Relaxed crystal structures

Sc36Co13In5 (C2/m), relaxed in r2SCAN:
{"group": "C2/m", "cell": {"a": 12.802, "b": 8.829, "c": 19.937, "beta": 105.9}, "sites": [["Sc", "4i", 0.0788, 0, 0.1366], ["Sc", "4i", 0.1034, 0, 0.6619], ["Sc", "4i", 0.2139, 0, 0.0072], ["Sc", "4i", 0.251, 0, 0.5171], ["Sc", "4i", 0.4205, 0, 0.821], ["Sc", "4i", 0.4389, 0, 0.3269], ["Sc", "8j", 0.0403, 0.2008, 0.7735], ["Sc", "8j", 0.0628, 0.2773, 0.9404], ["Sc", "8j", 0.1037, 0.2132, 0.3962], ["Sc", "8j", 0.1245, 0.2969, 0.5629], ["Sc", "8j", 0.2096, 0.2993, 0.1024], ["Sc", "8j", 0.2294, 0.2102, 0.2667], ["Co", "2a", 0, 0, 0], ["Co", "4i", 0.089, 0, 0.2953], ["Co", "4i", 0.1254, 0, 0.8754], ["Co", "4i", 0.2102, 0, 0.791], ["Co", "4i", 0.2459, 0, 0.3721], ["Co", "4i", 0.4235, 0, 0.9606], ["Co", "4i", 0.4583, 0, 0.5424], ["In", "2c", 0, 0, 0.5], ["In", "4i", 0.3336, 0, 0.1661], ["In", "4i", 0.3324, 0, 0.6694]]}

Sc2Mg2Co (I4/mmm), relaxed in r2SCAN:
{"group": "I4/mmm", "cell": {"a": 3.233, "c": 19.312}, "sites": [["Sc", "4e", 0, 0, 0.4226], ["Mg", "4e", 0, 0, 0.1965], ["Co", "2a", 0, 0, 0]]}

ScCoSn (Pnma), no spin, relaxed in r2SCAN:
{"group": "Pnma", "cell": {"a": 6.855, "b": 4.383, "c": 7.186}, "sites": [["Sc", "4c", 0.0169, 0.25, 0.2183], ["Co", "4c", 0.3552, 0.25, 0.9477], ["Sn", "4c", 0.2226, 0.25, 0.6097]]}

Sc12Co6Te (Im-3), relaxed in r2SCAN:
{"group": "Im-3", "cell": {"a": 9.003}, "sites": [["Sc", "24g", 0, 0.2012, 0.3007], ["Co", "12e", 0.1192, 0, 0.5], ["Te", "2a", 0, 0, 0]]}

Sc12Co6In (Im-3), relaxed in r2SCAN:
{"group": "Im-3", "cell": {"a": 8.994}, "sites": [["Sc", "24g", 0, 0.1953, 0.2966], ["Co", "12e", 0.1191, 0, 0.5], ["In", "2a", 0, 0, 0]]}

Sc2Mg3Co (P4/mmm), relaxed in r2SCAN:
{"group": "P4/mmm", "cell": {"a": 3.237, "c": 11.735}, "sites": [["Co", "1a", 0, 0, 0], ["Sc", "2h", 0.5, 0.5, 0.1277], ["Mg", "2g", 0, 0, 0.3238], ["Mg", "1d", 0.5, 0.5, 0.5]]}
